Relaxed structures: amorphous Fe38B28Co22Nb12

A learned potential made each cell by melting and quenching, and DFT then relaxed it at 0 K.

A cell of the glass, with its volume free (28 B, 22 Co, 38 Fe and 12 Nb atoms), relaxed in r2SCAN:
100
Lattice="10.197 0 0 0 10.197 0 0 0 10.197" pbc="T T T"
Nb 6.79 5.103 0.055
Fe 2.503 9.215 0.145
Co 4.813 3.15 0.178
Nb 1.496 5.493 0.27
Co 3.217 1.402 0.444
Fe 0.881 1.562 0.561
Co 9.276 3.541 0.679
Fe 8.209 7.728 0.712
B 4.413 10.043 0.823
Fe 6.542 10.086 0.876
Fe 6.994 2.303 0.996
Fe 9.358 5.735 1.494
Fe 8.903 10.013 1.512
B 0.78 10.118 1.605
Nb 0.769 7.836 1.766
Co 1.203 3.447 1.883
B 5.612 3.73 1.911
Co 3.379 7.075 1.882
Fe 3.474 4.19 1.952
Co 5.352 5.715 2.168
B 7.502 6.244 2.173
Co 6.29 7.745 2.216
Fe 7.557 4.213 2.419
Co 2.678 9.941 2.375
Fe 4.644 1.781 2.474
Fe 9.373 1.927 2.538
B 7.254 9.375 2.656
B 9.607 4.077 2.812
Fe 4.948 9.517 2.813
Fe 8.631 7.889 3.053
Fe 7.115 1.128 3.31
Co 1.519 1.59 3.258
B 6.173 2.973 3.363
Nb 1.394 5.49 3.409
Co 0.256 9.568 3.535
B 3.755 5.714 3.551
B 8.505 9.854 3.809
Co 5.004 7.238 4.148
B 0.193 7.553 4.12
Fe 2.911 3.335 4.272
Co 5.698 4.765 4.335
Nb 8.702 5.734 4.255
Nb 2.533 8.036 4.31
Fe 7.972 3.093 4.439
B 5.556 0.548 4.53
Fe 3.565 0.88 4.533
Co 0.177 3.342 4.559
Fe 6.632 8.902 4.619
B 1.658 0.064 4.663
B 4.52 9.258 4.85
Fe 9.603 1.029 5.111
Fe 8.774 8.146 5.64
B 1.515 4.426 5.664
Fe 0.761 6.466 5.72
Co 7.408 0.691 5.76
Co 1.556 1.654 5.803
B 7.251 4.509 5.778
Nb 5.508 2.661 5.858
Nb 3.515 5.6 5.892
Fe 6.787 6.659 5.919
Fe 0.65 9.148 6.205
B 5.65 4.947 6.42
Fe 4.473 7.925 6.427
Co 2.851 9.681 6.385
Fe 5.224 0.063 6.558
B 3.473 1.454 6.588
B 0.526 3.274 6.629
B 2.27 7.639 6.718
B 7.027 9.008 6.722
Fe 9.202 5.219 6.795
Fe 8.408 2.719 6.854
Co 2.693 3.294 7.109
B 10.127 1.618 7.168
Co 8.961 9.921 7.483
Fe 1.491 5.179 7.746
Co 7.122 4.723 7.773
Co 0.39 7.298 7.903
B 5.798 8.511 7.896
Fe 5.428 6.445 8.024
Fe 4.627 4.225 8.164
B 1.897 8.791 8.202
Nb 7.957 7.568 8.312
Nb 1.725 0.956 8.367
Co 4.339 1.853 8.354
Fe 6.617 0.159 8.534
Fe 3.07 7.011 8.627
Fe 4.031 9.713 8.616
Fe 0.241 3.325 8.661
Co 6.537 2.57 8.8
B 8.293 3.596 8.997
Fe 9.239 5.403 9.196
Nb 8.91 1.406 9.357
Fe 2.583 3.372 9.544
B 1.383 7.682 9.622
Fe 0.027 9.258 9.653
B 8.095 9.452 9.749
B 5.268 1.15 10.043
B 9.956 7.132 9.953
Fe 4.091 5.568 10.173
Nb 5.308 7.949 10.172

A cell of the glass, with its volume free (28 B, 22 Co, 38 Fe and 12 Nb atoms), relaxed in r2SCAN:
100
Lattice="10.1868 0 0 0 10.1868 0 0 0 10.1868" pbc="T T T"
Fe 5.432 1.323 0.214
B 9.798 5.173 0.201
Co 1.498 4.222 0.271
Co 9.33 1.183 0.421
B 0.963 2.251 0.374
Co 7.225 8.393 0.471
B 6.09 3.472 0.591
B 7.381 0.342 0.722
B 1.639 9.042 0.832
B 5.792 9.688 0.968
Fe 7.974 4.492 1.057
Nb 6.033 6.11 1.114
Nb 3.122 7.083 1.258
Nb 3.561 0.153 1.368
Co 8.976 6.779 1.389
Fe 9.759 3.128 1.676
Co 7.136 2.137 1.798
Co 8.911 9.404 1.834
Fe 0.896 0.512 1.899
Co 4.511 2.548 2.039
Fe 3.27 4.558 2.1
Fe 0.658 5.297 2.214
Co 1.896 2.639 2.292
B 7.413 7.746 2.344
Co 0.703 8.032 2.262
Co 5.01 8.32 2.251
Fe 6.772 9.844 2.795
Fe 6.068 4.101 2.853
B 8.097 3.435 3.038
Fe 2.506 9.08 3.29
Fe 8.052 5.615 3.41
B 10.027 6.69 3.426
Nb 8.758 1.133 3.513
Fe 4.661 5.957 3.465
B 0.149 9.628 3.504
B 1.829 4.326 3.662
Co 3.358 1.228 3.821
Fe 8.742 8.244 3.901
Fe 6.004 1.767 3.994
Fe 2.098 6.392 4.005
Fe 6.3 7.539 4.022
B 3.99 7.745 4.073
B 1.891 2.746 4.288
Co 4.924 9.59 4.392
Fe 3.921 3.655 4.473
Nb 9.838 3.496 4.592
B 7.391 3.714 4.655
Fe 1.159 0.819 4.754
Fe 0.775 8.216 4.831
Co 6.016 5.233 5.253
Fe 9.93 5.879 5.252
B 9.576 9.913 5.251
B 2.668 2.157 5.636
Fe 7.852 6.766 5.604
Nb 7.232 9.644 5.659
Fe 8.054 1.95 5.814
Fe 1.852 4.276 5.873
Co 3.575 6.013 5.877
Nb 2.976 8.947 5.92
Fe 4.539 1.35 5.993
Fe 6.011 3.141 6.293
Fe 5.362 7.549 6.26
B 0.739 9.668 6.36
Co 8.104 4.435 6.588
B 5.074 9.655 6.551
Co 9.377 8.301 6.653
B 9.44 2.948 7.025
Nb 1.277 6.598 7.006
B 10.128 4.561 7.078
B 6.833 5.953 7.138
Fe 1.958 1.032 7.16
B 7.309 7.796 7.223
Fe 3.465 3.184 7.29
Fe 4.926 5.233 7.593
Nb 9.435 0.732 7.675
Co 6.508 0.904 7.688
B 7.655 2.703 7.717
B 5.983 8.977 7.86
Co 1.384 8.95 8.119
Fe 3.466 7.501 8.206
Fe 1.147 2.972 8.265
Nb 3.955 0.222 8.464
Nb 8.828 6.433 8.485
Co 7.935 9.117 8.489
Fe 5.363 2.765 8.602
Fe 2.742 5.127 8.623
B 0.552 5.055 8.743
Fe 6.208 7.012 8.792
Fe 6.864 4.602 8.918
Fe 9.184 3.635 9.035
B 6.319 9.878 9.414
B 4.451 6.203 9.505
Fe 1.412 0.504 9.631
Co 7.502 2.182 9.664
B 2.759 8.843 9.746
Fe 2.997 2.413 9.9
Nb 1.012 6.999 9.917
Co 9.747 9.015 9.923
Fe 4.817 8.394 9.958
Co 4.341 4.316 10.177

A cell of the glass, with its volume free (28 B, 22 Co, 38 Fe and 12 Nb atoms), relaxed in r2SCAN:
100
Lattice="10.1776 0 0 0 10.1776 0 0 0 10.1776" pbc="T T T"
Fe 3.656 5.733 0.023
Fe 1.999 3.691 0.055
B 9.92 4.367 0.347
Fe 8.64 5.951 0.53
Co 9.097 9.711 0.526
B 9.698 7.78 0.583
Fe 6.356 5.153 0.698
Nb 1.23 6.217 0.745
Co 1.315 8.847 0.687
B 6.539 2.961 0.818
Co 4.471 3.639 0.792
B 3.086 7.728 0.828
Co 6.664 9.293 0.816
B 9.352 1.472 0.905
Fe 3.423 9.879 0.912
B 6.719 7.14 1.349
B 8.249 7.981 1.458
Fe 5.236 1.38 1.593
Fe 0.453 2.879 1.585
Fe 8.285 3.415 1.644
B 2.991 4.602 1.714
Fe 4.827 8.09 1.948
B 9.808 4.906 1.997
Co 0.761 0.493 2.155
Fe 7.454 0.977 2.301
Co 3.316 6.415 2.453
Nb 2.796 2.307 2.55
B 5.801 9.776 2.622
Co 6 3.579 2.652
Fe 10.002 8.042 2.699
B 9.251 1.965 2.799
Fe 1.42 4.621 2.92
Co 2.236 8.714 3.009
Co 5.58 6.219 3.098
Nb 7.947 5.63 3.163
Co 7.244 8.408 3.17
B 9.569 3.737 3.308
Fe 3.896 0.148 3.392
B 0.033 5.991 3.444
Fe 3.89 4.44 3.871
B 1.806 0.435 4.007
Nb 9.182 0.019 4.089
Fe 0.63 2.294 4.069
Fe 6.274 0.371 4.432
Fe 4.95 2.307 4.405
B 6.037 4.536 4.405
Nb 2.019 6.592 4.528
Co 5.01 8.413 4.453
Nb 7.766 2.869 4.625
B 1.998 3.967 4.602
B 6.721 7.139 4.691
Nb 9.306 7.296 5.234
Co 4.825 6.115 5.334
B 0.874 0.7 5.439
Co 1.169 8.841 5.367
Nb 10.088 4.492 5.609
Fe 7.371 8.884 5.66
Nb 2.675 2.269 5.789
Fe 7.376 5.449 5.794
Fe 3.261 9.961 5.781
B 7.731 0.786 5.94
B 6.186 1.629 6.039
Fe 9.65 1.941 6.26
Fe 2.656 4.867 6.428
Nb 5.493 3.835 6.559
Fe 3.735 7.8 6.629
Fe 9.368 9.796 6.626
Co 5.423 9.592 6.921
Co 1.222 6.647 7.047
Fe 6.316 7.318 6.995
B 7.969 3.991 7.099
B 1.933 8.622 7.225
Fe 1.245 0.412 7.4
Co 4.638 1.505 7.429
B 8.331 8.046 7.357
Co 7.417 2.04 7.572
Fe 8.855 6.052 7.637
Fe 4.228 5.923 7.833
Fe 1.198 2.861 7.892
B 9.365 3.226 7.856
B 2.736 1.552 8.119
Fe 3.454 3.577 8.331
Fe 7.489 9.74 8.264
Fe 6.75 5.433 8.453
Fe 3.231 9.715 8.488
B 2.24 5.472 8.597
Nb 0.071 8.49 8.631
Co 0.334 4.913 8.665
Co 9.417 1.241 8.761
Co 2.548 7.5 8.964
Fe 5.782 2.812 9.146
B 5.046 4.678 9.184
Fe 5.473 0.343 9.328
Fe 8.128 3.728 9.41
Fe 7.752 7.639 9.432
Nb 5.109 7.872 9.427
B 0.003 2.923 9.626
Co 3.604 1.724 9.898
Fe 1.28 1.032 9.991
Co 7.477 1.344 10.128

A cell of the glass, with its volume free (28 B, 22 Co, 38 Fe and 12 Nb atoms), relaxed in r2SCAN:
100
Lattice="10.1545 0 0 0 10.1545 0 0 0 10.1545" pbc="T T T"
Fe 0.728 3.568 0.247
Fe 2.848 5.465 0.283
Co 5.72 3.86 0.577
Co 8.215 4.524 0.568
B 0.346 1.139 0.692
B 0.061 8.22 0.675
Fe 0.03 6.046 0.813
Nb 7.852 7.312 0.76
Fe 3.417 3.186 0.883
B 3.095 0.982 1.216
B 3.032 7.776 1.16
Fe 6.459 9.506 1.199
Fe 8.895 10.036 1.188
Fe 1.518 9.638 1.45
Co 9.16 2.363 1.494
Fe 5.06 7.392 1.641
B 7.316 3.151 1.709
B 1.375 7.283 1.682
B 9.766 4.247 1.842
Co 4.915 0.811 1.889
Fe 1.572 2.142 1.992
B 3.695 9.254 1.964
B 7.43 1.28 2.103
Fe 4.379 5.046 2.347
Fe 6.701 5.19 2.514
Nb 1.777 4.93 2.727
Fe 5.681 2.689 2.786
Fe 9.883 8.42 2.776
Fe 9.018 5.812 2.929
Fe 10.094 0.902 3.137
Fe 7.11 7.667 3.198
Co 2.581 7.938 3.161
Co 2.892 0.491 3.337
Co 3.413 3.01 3.268
B 0.792 6.834 3.526
Fe 0.127 3.347 3.597
Fe 5.029 9.025 3.619
Fe 7.901 2.793 3.677
B 1.299 9.52 3.709
B 5.022 0.941 3.966
B 1.736 2.084 4.212
Nb 7.691 0.156 4.258
B 3.558 4.596 4.43
Nb 4.916 6.544 4.472
B 9.974 9.681 4.71
B 6.112 2.01 4.848
Co 5.464 4.008 4.758
Fe 8.978 7.618 4.845
B 8.954 4.046 4.887
Co 0.151 5.475 4.896
Fe 7.547 5.565 4.88
B 3.824 0.062 5.068
Fe 2.387 6.159 5.184
Fe 1.111 8.095 5.19
Fe 3.832 2.044 5.3
Co 2.01 3.76 5.422
Co 3.393 8.429 5.545
Fe 1.777 0.339 5.604
Fe 6.763 7.919 5.694
Nb 9.895 1.911 5.788
Fe 5.621 0.078 5.896
Fe 7.482 3.102 5.977
B 4.001 4.192 6.209
B 0.951 4.91 6.671
B 8.278 6.733 6.723
Fe 9.037 4.693 6.874
Co 0.241 6.808 6.947
Nb 9.521 9.366 6.942
Nb 6.12 5.383 6.995
B 7.114 9.396 7.052
Nb 5.404 2.342 7.222
Co 3.563 0.299 7.322
Fe 7.667 1.141 7.314
Fe 2.84 2.565 7.441
Nb 4.683 7.933 7.527
Co 1.877 8.669 7.549
B 1.231 0.849 7.631
B 8.759 2.803 7.659
Nb 2.951 5.827 7.721
Co 0.706 3.191 7.834
Co 7.108 7.691 8.18
Co 7.168 3.761 8.484
Fe 5.806 10.058 8.565
Fe 4.426 4.073 8.75
Fe 0.651 5.379 8.801
Fe 8.351 5.842 8.772
B 9.185 3.793 9.031
Co 9.662 7.715 8.965
Co 9.514 1.565 9.103
B 2.365 3.786 9.145
Fe 8.055 9.583 9.156
Co 0.661 9.738 9.361
Fe 1.982 1.561 9.559
Co 4.426 1.685 9.564
Fe 5.772 5.96 9.718
Co 1.81 7.52 9.738
B 5.684 8.132 9.732
B 3.994 7.174 9.76
Nb 3.649 9.465 9.816
Nb 7.002 1.798 10.004
